Computed properties of InIrF6 (R-3)

InIrF6 was modelled from InRhF6 (R-3; itself a constructed crystal) by replacing Rh by Ir.

Method
We optimised the atoms and lattice with plane-wave HSE06 in VASP, keeping the symmetry. We then ran RPA@r2SCAN (VASP) on the result. For comparison we relaxed it with r2SCAN (VASP).

Computing times, on virtual CPUs of a shared Intel Xeon server
Method | k-points | One run
HSE06 (VASP) | 3×3×3 | not given
r2SCAN (VASP) | 6×6×6 | not given
MS2 (GPAW) | 6×6×6 | 2.6 min on 4 CPUs
mBEEF (VASP) | 6×6×6 | not given
N12-SX (VASP) | 3×3×3 | not given
RPA@r2SCAN (VASP) | n/a | not given
One run is the wall time to compute the 8-atom cell from scratch, at fixed geometry with those k-points, plus any analysis of its bands, orbitals and charges, which differs between methods. Semilocal runs correct the energies, forces and stresses of HSE06 (VASP) and N12-SX (VASP) for a coarse k-mesh, and a single run's time leaves them out. The RPA's time for a cell covers about twenty starts of its program, on the primitive cell and several k-meshes, which count as one run.

Spin-orbit coupling is left out of the properties listed below, though the crystal holds Ir. The RPA's numerical error is about 5 meV per atom in a crystal with a clear gap and 15 in one without, or at times three times that, so it doesn't resolve smaller differences. The HSE06 k-mesh is coarse, which can put its gap about 0.05 eV off.

Structure
data_InIrF6
_symmetry_space_group_name_H-M 'R-3'
_symmetry_Int_Tables_number 148
_cell_length_a 5.227
_cell_length_b 5.227
_cell_length_c 14.234
_cell_angle_alpha 90
_cell_angle_beta 90
_cell_angle_gamma 120
loop_
_atom_site_label
_atom_site_fract_x
_atom_site_fract_y
_atom_site_fract_z
F1 0.009 0.3679 0.2489
Ir1 0 0 0.5
In1 0 0 0

Properties
Property | Method and value
Band gap (eV) | HSE06 gives 3.63, r2SCAN gives 2.24
Formation energy (eV/atom) | HSE06 gives −2.076, r2SCAN gives −2.143, RPA@r2SCAN gives −1.997
Volume per atom (Å³) | HSE06 gives 14.03, r2SCAN gives 13.27
Harmonic-mean electron mass (m_e) | HSE06 gives 1.183, r2SCAN gives 1.754

PBEsol in the program Quantum ESPRESSO disagrees on the harmonic-mean electron mass, giving 0.574 m_e. Local-orbital LDA in the program SIESTA disagrees on the harmonic-mean electron mass, giving 0.592 m_e. The Bethe-Salpeter method HSE06+BSE in the program VASP has no result, as its attraction between an electron and a hole came out nearly as large as the gap, or larger.

Stability
At 0 K, local-orbital LDA in the program SIESTA finds no imaginary vibration at the zone centre.